Relaxed point defects in MgZn3O4 (R3m)

Each is one defect in a periodic cell, named by the atoms that it adds and removes. Nearby atoms may have rearranged, and its site needn't be the most stable one. Unless it was free, the lattice is the bulk crystal's, which may come from another functional.

Zn in place of one O atom (Mg9O35Zn28, charge -1, atomic moments summing to 0.6 μB), loosely relaxed in r2SCAN:
72
Lattice="-9.6699 0 0 -4.8349 8.3744 0 -1.6116 -0.9305 -10.4946" pbc="T T T"
Mg -11.245 -0.9 -10.452
Mg -8.114 -0.91 -10.389
Mg -9.687 1.853 -10.433
O -6.441 1.856 -8.555
O -3.216 1.862 -8.6
O -11.336 4.605 -8.593
O -8.053 4.644 -8.567
O -4.78 4.611 -8.609
O -9.677 7.439 -8.566
O -9.668 1.845 -8.489
O -12.907 7.435 -8.453
O -6.415 7.44 -8.515
Zn -9.734 5.545 -8.013
Zn -6.376 5.537 -7.998
Zn -3.221 0.025 -7.94
Zn -11.295 2.773 -7.851
Zn -8.042 2.788 -7.857
Zn -4.817 2.769 -7.874
Zn -9.668 0.005 -7.772
Zn -6.435 0.006 -7.85
Zn -12.891 5.559 -7.829
O -9.781 5.498 -6.057
O -3.2 -0.03 -5.974
O -6.322 5.502 -6.038
O -6.435 -0.002 -5.886
O -4.806 2.749 -5.92
O -11.284 2.763 -5.891
O -8.042 2.784 -5.894
O -12.881 5.58 -5.863
O -9.657 -0.008 -5.818
Zn -8.049 6.367 -5.837
Zn -9.663 3.697 -5.254
Zn -8.029 0.936 -5.208
Zn -4.795 0.891 -5.232
Zn -1.629 0.907 -5.228
Zn -6.408 3.685 -5.243
Zn -3.224 3.703 -5.249
Zn -11.255 6.521 -5.235
Zn -4.83 6.498 -5.211
Zn -8.147 6.599 -3.557
O -4.875 1.06 -3.265
O -9.665 3.714 -3.27
O -6.393 3.688 -3.274
O -3.211 3.77 -3.275
O -8.061 0.932 -3.23
O -1.6 0.982 -3.246
O -11.255 6.561 -3.235
O -4.857 6.554 -3.221
Zn -9.652 1.881 -2.592
Zn -3.232 1.911 -2.613
Zn -8.006 4.502 -2.55
Zn -11.263 4.672 -2.648
Zn -4.832 4.663 -2.609
Zn -12.888 7.457 -2.592
Zn -6.485 1.885 -2.536
Zn -6.327 7.592 -2.436
Zn -9.842 7.696 -2.423
O -11.282 4.653 -0.679
O -9.663 1.866 -0.615
O -6.472 1.858 -0.559
O -3.231 1.875 -0.631
O -8.071 4.624 -0.58
O -4.837 4.66 -0.629
O -12.896 7.453 -0.612
O -9.74 7.477 -0.504
O -6.41 7.475 -0.509
Mg -11.285 2.806 -0.053
Mg -12.879 5.574 -0.059
Mg -3.239 0.02 -0.024
Mg -4.841 2.8 -0.016
Mg -9.696 5.575 -0.044
Mg -6.452 5.577 -0.035
